Relaxed crystal structures

DyAgGe (P-62m), relaxed in r2SCAN:
{"group": "P-62m", "cell": {"a": 7.117, "c": 4.199}, "sites": [["Dy", "3f", 0.4152, 0, 0], ["Ag", "3g", 0.749, 0, 0.5], ["Ge", "1a", 0, 0, 0], ["Ge", "2d", "1/3", "2/3", 0.5]]}

AgAuS (Cmme), relaxed in r2SCAN:
{"group": "Cmme", "cell": {"a": 8.303, "b": 7.172, "c": 5.059}, "sites": [["Au", "4c", 0, 0, 0], ["Ag", "4f", 0.25, 0.25, 0.5], ["S", "4g", 0, 0.25, 0.2794]]}

AgAuS (I41/amd), relaxed in r2SCAN:
{"group": "I4_1/amd", "origin": 2, "cell": {"a": 7.358, "c": 11.224}, "sites": [["Au", "8c", 0, 0, 0], ["Ag", "8d", 0, 0, 0.5], ["S", "8e", 0, 0.25, 0.1202]]}

AgAuS (P4122), relaxed in r2SCAN:
{"group": "P4_122", "cell": {"a": 5.154, "c": 11.414}, "sites": [["Au", "4c", 0.7621, 0.7621, 0.375], ["Ag", "4c", 0.2674, 0.2674, 0.375], ["S", "4a", 0, 0.4878, 0]]}

AgSH (P212121), relaxed in r2SCAN:
{"group": "P2_12_12_1", "cell": {"a": 8.108, "b": 4.732, "c": 5.751}, "sites": [["Ag", "4a", 0.3971, 0.4367, 0.2862], ["S", "4a", 0.8753, 0.7381, 1.0512], ["H", "4a", -0.0232, -0.1163, 0.1936]]}

AgSH (Ama2), relaxed in r2SCAN:
{"group": "Ama2", "cell": {"a": 6.046, "b": 6.264, "c": 5.648}, "sites": [["Ag", "4a", 0, 0, 0], ["H", "4b", 0.25, 0.079, 0.4979], ["S", "4b", 0.25, 0.2181, 0.6792]]}

AgAuS (P21), relaxed in r2SCAN:
{"group": "P2_1", "cell": {"a": 5.106, "b": 10.838, "c": 5.229, "beta": 101.83}, "sites": [["Ag", "2a", 0.1682, 0, 0.3977], ["Ag", "2a", 0.2799, 0.212, 0.7696], ["Au", "2a", 0.2276, 0.7006, 0.754], ["Au", "2a", 0.34, 0.431, 0.1523], ["S", "2a", 0.0864, 0.3448, 0.4225], ["S", "2a", 0.442, 0.0589, 0.0879]]}

AgSH (Aem2), relaxed in r2SCAN:
{"group": "Aem2", "cell": {"a": 5.285, "b": 7.2, "c": 6.049}, "sites": [["Ag", "4a", 0, 0, 0], ["S", "4c", 0.2921, 0.25, 0.5232], ["H", "4c", 0.3942, 0.25, 0.3179]]}

AgSH (Fdd2), relaxed in r2SCAN:
{"group": "Fdd2", "cell": {"a": 9.671, "b": 10.016, "c": 9.249}, "sites": [["Ag", "16b", 0.8785, 0.8763, 0], ["S", "16b", 0.742, 0.0435, 0.1144], ["H", "16b", 0.8346, 0.0855, 0.2139]]}

AgSH (P41), relaxed in r2SCAN:
{"group": "P4_1", "cell": {"a": 4.977, "c": 9.184}, "sites": [["Ag", "4a", 0.3087, 0.7175, 0.125], ["S", "4a", 0.0501, 0.4128, -0.0167], ["H", "4a", 0.8977, 0.2907, 0.0861]]}
